Relaxed structures: P63/mmc Hf(10-11) on I4/m Hf5Te4(110)

8 cells of Hf(10-11) on 5 of Hf5Te4(110), with [2-1-1-3] along [1-15]; the film is strained by +1.6% and −4.0% in the plane and +0.8% along its normal. The learned potential PET-MAD placed the film on the substrate, for up to three pairs of terminations. DFT then relaxed up to 6 Å on each side of the interface, with the rest of the substrate held and the rest of the film rigid, and the same atoms of each slab alone.

The interface (Hf130Te40), relaxed in r2SCAN+rVV10:
170
Lattice="-9.4336 -7.5406 0 9.4336 -7.5406 0 0 0 38.4" pbc="T T F"
Te -5.661 -9.242 6.792
Te -1.888 -9.242 6.792
Te 1.885 -9.242 6.792
Te 5.659 -9.242 6.792
Te -0.001 -1.701 6.792
Hf -7.551 -7.111 7.211
Hf -3.777 -7.111 7.211
Hf -0.004 -7.111 7.211
Hf 3.769 -7.111 7.211
Hf 7.543 -7.111 7.211
Te 0 -12.519 7.511
Te -5.661 -4.979 7.511
Te -1.887 -4.979 7.511
Te 1.886 -4.979 7.511
Te 5.66 -4.979 7.511
Hf -3.774 -9.988 8.895
Hf 0 -9.988 8.895
Hf 3.773 -9.988 8.895
Hf -1.887 -2.447 8.895
Hf 1.887 -2.447 8.895
Hf -5.664 -7.547 9.403
Hf -1.891 -7.547 9.403
Hf 1.883 -7.547 9.403
Hf 5.656 -7.547 9.403
Hf -0.004 -0.007 9.403
Hf -1.887 -12.655 9.762
Hf 1.887 -12.655 9.762
Hf -3.773 -5.115 9.762
Hf 0 -5.115 9.762
Hf 3.774 -5.115 9.762
Te -5.66 -10.077 11.115
Te -1.887 -10.077 11.115
Te 1.887 -10.077 11.115
Te 5.66 -10.077 11.115
Te 0 -2.537 11.115
Hf -7.547 -7.977 11.781
Hf -3.773 -7.977 11.781
Hf 0 -7.977 11.781
Hf 3.773 -7.977 11.781
Hf 7.547 -7.977 11.781
Te 0 -13.32 11.89
Te -5.66 -5.779 11.89
Te -1.887 -5.779 11.89
Te 1.887 -5.779 11.89
Te 5.66 -5.779 11.89
Te -3.773 -9.302 14.357
Te 0 -9.302 14.357
Te 3.773 -9.302 14.357
Te -1.887 -1.761 14.357
Te 1.887 -1.761 14.357
Hf 0 -14.645 14.466
Hf -5.66 -7.104 14.466
Hf -1.887 -7.104 14.466
Hf 1.887 -7.104 14.466
Hf 5.66 -7.104 14.466
Te -0.013 -4.99 15.035
Te 3.834 -4.962 15.03
Te -1.853 -12.521 15.117
Te 1.877 -12.534 15.13
Te -3.841 -4.991 15.052
Hf -0.024 -2.438 16.424
Hf 5.594 -9.991 16.477
Hf -5.622 -9.927 16.49
Hf 1.879 -9.978 16.569
Hf -1.831 -9.939 16.585
Hf -7.605 -7.519 16.915
Hf -3.766 -7.534 16.894
Hf 0.024 -7.545 16.857
Hf 3.791 -7.506 16.863
Hf 7.54 -7.528 16.878
Hf 1.942 -5.015 17.134
Hf -1.968 -5.087 17.17
Hf 0.018 -12.543 17.342
Hf -5.671 -5.096 17.331
Hf 5.681 -4.951 17.268
Te -1.927 -2.605 18.628
Te 1.842 -2.563 18.632
Te 3.817 -10.089 18.837
Te -3.739 -10.013 18.856
Te 0.066 -10.083 19.045
Te 0.027 -5.637 19.095
Hf 5.649 -7.942 19.234
Te -1.925 -13.296 19.332
Hf -5.763 -8.022 19.257
Hf -1.747 -7.883 19.326
Hf 1.996 -7.879 19.261
Te 3.777 -5.608 19.268
Hf -0.114 -0.504 19.33
Te -3.759 -5.801 19.455
Te 1.798 -13.369 19.558
Hf 5.808 -4.697 21.462
Hf -0.35 -12.47 21.634
Hf 2.36 -11.109 21.58
Hf -1.187 -2.615 21.618
Hf -4.664 -9.306 21.727
Hf 7.159 -7.353 21.844
Hf -5.843 -6.414 21.833
Hf 0.035 -5.543 21.839
Hf 1.852 -2.982 21.785
Hf 4.245 -8.724 21.943
Hf 1.03 -8.396 21.865
Hf -1.714 -9.708 21.959
Hf 2.992 -5.978 21.993
Hf -4.053 -3.978 21.97
Hf -8.638 -7.755 22.111
Hf -2.829 -6.868 22.07
Hf 0.53 -10.37 24.05
Hf 4.137 -3.723 23.987
Hf 1.749 -13.116 24.085
Hf 6.451 -9.379 24.078
Hf -6.497 -8.468 24.107
Hf 5.259 -6.566 24.07
Hf -1.768 -4.641 24.07
Hf -2.235 -11.683 24.25
Hf -0.625 -7.512 24.166
Hf 3.628 -10.654 24.361
Hf -3.432 -8.796 24.431
Hf 0.113 -2.206 24.383
Hf 2.478 -7.842 24.46
Hf 8.373 -6.892 24.495
Hf -4.574 -5.918 24.469
Hf 1.327 -4.992 24.478
Hf -0.06 -12.293 26.523
Hf -1.239 -9.465 26.523
Hf 4.657 -8.523 26.523
Hf -8.315 -7.58 26.523
Hf -2.419 -6.637 26.523
Hf 3.477 -5.695 26.523
Hf -3.598 -3.81 26.523
Hf 2.298 -2.867 26.523
Hf 3.019 -12.616 26.862
Hf -4.056 -10.731 26.862
Hf 1.84 -9.789 26.862
Hf 7.736 -8.846 26.862
Hf -5.235 -7.903 26.862
Hf 0.661 -6.961 26.862
Hf 6.557 -6.018 26.862
Hf -0.518 -4.133 26.862
Hf -0.708 -14.252 28.97
Hf -1.887 -11.425 28.97
Hf 4.009 -10.482 28.97
Hf -3.067 -8.597 28.97
Hf 2.829 -7.654 28.97
Hf -4.246 -5.769 28.97
Hf 1.65 -4.827 28.97
Hf 0.471 -1.999 28.97
Hf 1.2 -11.766 29.373
Hf -5.876 -9.881 29.373
Hf 0.021 -8.938 29.373
Hf 5.917 -7.996 29.373
Hf -7.055 -7.053 29.373
Hf -1.159 -6.11 29.373
Hf 4.737 -5.168 29.373
Hf -2.338 -3.283 29.373
Hf -3.647 -10.52 31.353
Hf 2.249 -9.577 31.353
Hf -4.827 -7.692 31.353
Hf 1.069 -6.749 31.353
Hf 6.966 -5.807 31.353
Hf -6.006 -4.864 31.353
Hf -0.11 -3.922 31.353
Hf -1.289 -1.094 31.353
Hf 0.564 -13.732 31.641
Hf -0.615 -10.904 31.641
Hf 5.281 -9.962 31.641
Hf -1.794 -8.076 31.641
Hf 4.102 -7.134 31.641
Hf -2.973 -5.249 31.641
Hf 2.923 -4.306 31.641
Hf 1.744 -1.478 31.641

The strained slab of P63/mmc Hf(10-11) alone (Hf80), relaxed in r2SCAN+rVV10:
80
Lattice="-9.4336 -7.5406 0 9.4336 -7.5406 0 0 0 23.04" pbc="T T F"
Hf -3.566 -12.147 6.56
Hf 2.33 -11.205 6.56
Hf -4.745 -9.319 6.56
Hf 1.151 -8.377 6.56
Hf 7.047 -7.434 6.56
Hf -5.924 -6.492 6.56
Hf -0.029 -5.549 6.56
Hf -1.208 -2.721 6.56
Hf -0.533 -12.523 6.891
Hf -1.712 -9.696 6.891
Hf 4.184 -8.753 6.891
Hf -8.787 -7.81 6.891
Hf -2.891 -6.868 6.891
Hf 3.005 -5.925 6.891
Hf -4.071 -4.04 6.891
Hf 1.826 -3.097 6.891
Hf 1.729 -13.141 8.881
Hf 0.55 -10.313 8.881
Hf 6.446 -9.371 8.881
Hf -6.525 -8.428 8.881
Hf -0.629 -7.486 8.881
Hf 5.267 -6.543 8.881
Hf -1.809 -4.658 8.881
Hf 4.087 -3.715 8.881
Hf -2.27 -11.598 9.229
Hf 3.626 -10.656 9.23
Hf -3.449 -8.771 9.229
Hf 2.447 -7.828 9.229
Hf 8.342 -6.886 9.229
Hf -4.629 -5.943 9.229
Hf 1.267 -5 9.23
Hf 0.088 -2.172 9.23
Hf -0.123 -12.304 11.347
Hf -1.303 -9.476 11.347
Hf 4.593 -8.534 11.347
Hf -8.378 -7.591 11.347
Hf -2.482 -6.649 11.347
Hf 3.414 -5.706 11.347
Hf -3.661 -3.821 11.347
Hf 2.235 -2.878 11.347
Hf 2.956 -12.627 11.687
Hf -4.119 -10.742 11.687
Hf 1.777 -9.8 11.687
Hf 7.673 -8.857 11.687
Hf -5.298 -7.915 11.687
Hf 0.598 -6.972 11.687
Hf 6.494 -6.029 11.687
Hf -0.581 -4.144 11.687
Hf -0.771 -14.263 13.794
Hf -1.95 -11.436 13.794
Hf 3.946 -10.493 13.794
Hf -3.129 -8.608 13.794
Hf 2.766 -7.665 13.794
Hf -4.309 -5.78 13.794
Hf 1.587 -4.838 13.794
Hf 0.408 -2.01 13.794
Hf 1.137 -11.777 14.197
Hf -5.938 -9.892 14.197
Hf -0.043 -8.949 14.197
Hf 5.854 -8.007 14.197
Hf -7.118 -7.064 14.197
Hf -1.222 -6.122 14.197
Hf 4.674 -5.179 14.197
Hf -2.401 -3.294 14.197
Hf -3.71 -10.531 16.178
Hf 2.186 -9.588 16.178
Hf -4.89 -7.703 16.178
Hf 1.006 -6.761 16.178
Hf 6.903 -5.818 16.178
Hf -6.069 -4.875 16.178
Hf -0.173 -3.933 16.178
Hf -1.352 -1.105 16.178
Hf 0.501 -13.743 16.465
Hf -0.678 -10.915 16.465
Hf 5.218 -9.973 16.465
Hf -1.857 -8.088 16.465
Hf 4.039 -7.145 16.465
Hf -3.036 -5.26 16.465
Hf 2.86 -4.317 16.465
Hf 1.681 -1.49 16.465
